Relaxed structures: Pm-3m LaAlO3(110) on F-43m CdS(110)

4 cells of LaAlO3(110) on 3 of CdS(110), with [001] along [1-1-2]; the film is strained by −4.9% and −4.9% in the plane and +2.8% along its normal. The learned potential PET-MAD placed the film on the substrate, for up to three pairs of terminations. DFT then relaxed up to 6 Å on each side of the interface, with the rest of the substrate held and the rest of the film rigid, and the same atoms of each slab alone.

The strained slab of Pm-3m LaAlO3(110) alone (28 Al, 28 La and 84 O atoms), relaxed in r2SCAN+rVV10:
140
Lattice="4.1451 5.862 0 -8.2902 5.862 0 0 0 32" pbc="T T F"
O -0.303 1.648 6.659
O -4.448 4.579 6.659
O 1.769 4.578 6.659
O -2.376 7.509 6.659
O -0.709 4.133 7.511
O -4.854 7.064 7.511
O 1.364 7.064 7.508
O -2.781 9.995 7.508
La 1.491 2.577 7.67
La -2.654 5.508 7.669
La 3.564 5.508 7.666
La -0.581 8.439 7.666
Al -1.479 2.479 7.781
Al -5.624 5.41 7.781
Al 0.594 5.41 7.781
Al -3.551 8.341 7.781
O -2.624 3.287 9.05
O -6.769 6.218 9.05
O -0.55 6.22 9.05
O -4.695 9.151 9.05
O -0.602 1.858 9.225
O -4.747 4.789 9.225
O 1.472 4.79 9.225
O -2.674 7.721 9.225
Al 0.493 1.084 10.487
O 1.531 2.549 10.502
Al -3.652 4.015 10.487
La -0.558 4.026 10.534
Al 2.566 4.015 10.487
O -2.614 5.48 10.502
O 3.603 5.48 10.505
Al -1.579 6.946 10.487
La -4.703 6.957 10.534
La 1.515 6.957 10.534
O -0.542 8.411 10.505
La -2.63 9.888 10.534
O -0.531 1.809 11.908
O -2.608 3.278 11.861
O -4.676 4.74 11.908
O 1.541 4.739 11.908
O -6.753 6.209 11.861
O -0.536 6.208 11.861
O -2.604 7.67 11.908
O -4.681 9.139 11.861
Al -1.587 2.555 13.258
La 1.522 2.555 13.258
O -0.55 4.02 13.258
Al -5.733 5.486 13.258
La -2.623 5.486 13.258
Al 0.485 5.486 13.258
La 3.595 5.486 13.258
O -4.695 6.951 13.258
O 1.523 6.951 13.258
Al -3.66 8.417 13.258
La -0.55 8.417 13.258
O -2.622 9.882 13.258
O -0.551 1.823 14.629
O -2.623 3.288 14.631
O -4.697 4.754 14.629
O 1.521 4.754 14.629
O -6.768 6.219 14.631
O -0.55 6.219 14.631
O -2.624 7.685 14.629
O -4.695 9.15 14.631
Al 0.485 1.09 16
O 1.523 2.555 16.001
Al -3.66 4.021 16
La -0.55 4.021 16.001
Al 2.557 4.021 16
O -2.622 5.486 16.001
O 3.595 5.486 16.001
La -4.695 6.952 16.001
Al -1.587 6.952 16
La 1.522 6.952 16.001
O -0.55 8.417 16.001
La -2.623 9.883 16.001
O -0.55 1.823 17.374
O -2.624 3.288 17.372
O -4.695 4.754 17.374
O 1.522 4.754 17.374
O -6.769 6.219 17.372
O -0.552 6.219 17.372
O -2.623 7.685 17.374
O -4.697 9.15 17.372
Al -1.587 2.555 18.743
La 1.522 2.555 18.744
O -0.55 4.02 18.744
Al -5.733 5.486 18.743
La -2.623 5.486 18.744
Al 0.485 5.486 18.743
La 3.595 5.486 18.744
O -4.695 6.951 18.744
O 1.523 6.951 18.744
Al -3.66 8.417 18.743
La -0.55 8.417 18.744
O -2.622 9.882 18.744
O -0.533 1.81 20.086
O -2.61 3.28 20.126
O -4.678 4.74 20.086
O 1.54 4.741 20.086
O -6.755 6.211 20.126
O -0.538 6.211 20.126
O -2.605 7.671 20.086
O -4.683 9.142 20.126
La -0.557 4.028 21.439
La -4.702 6.959 21.439
La 1.515 6.959 21.439
La -2.63 9.89 21.439
Al 0.495 1.083 21.501
O 1.531 2.549 21.48
Al -3.65 4.014 21.501
Al 2.568 4.014 21.501
O -2.614 5.48 21.48
O 3.603 5.48 21.48
Al -1.577 6.945 21.501
O -0.542 8.411 21.48
O -0.601 1.859 22.761
O -4.746 4.79 22.761
O 1.471 4.79 22.761
O -2.674 7.721 22.761
O -2.621 3.286 22.925
O -6.766 6.217 22.925
O -0.548 6.217 22.925
O -4.694 9.148 22.925
Al -1.482 2.481 24.205
Al -5.627 5.412 24.205
Al 0.591 5.412 24.205
Al -3.554 8.343 24.205
La 1.487 2.581 24.29
La -2.658 5.512 24.29
La 3.56 5.512 24.29
La -0.585 8.443 24.29
O -0.711 4.135 24.491
O -4.856 7.066 24.491
O 1.361 7.066 24.491
O -2.784 9.997 24.491
O -0.299 1.643 25.327
O -4.444 4.574 25.327
O 1.774 4.574 25.327
O -2.372 7.505 25.327
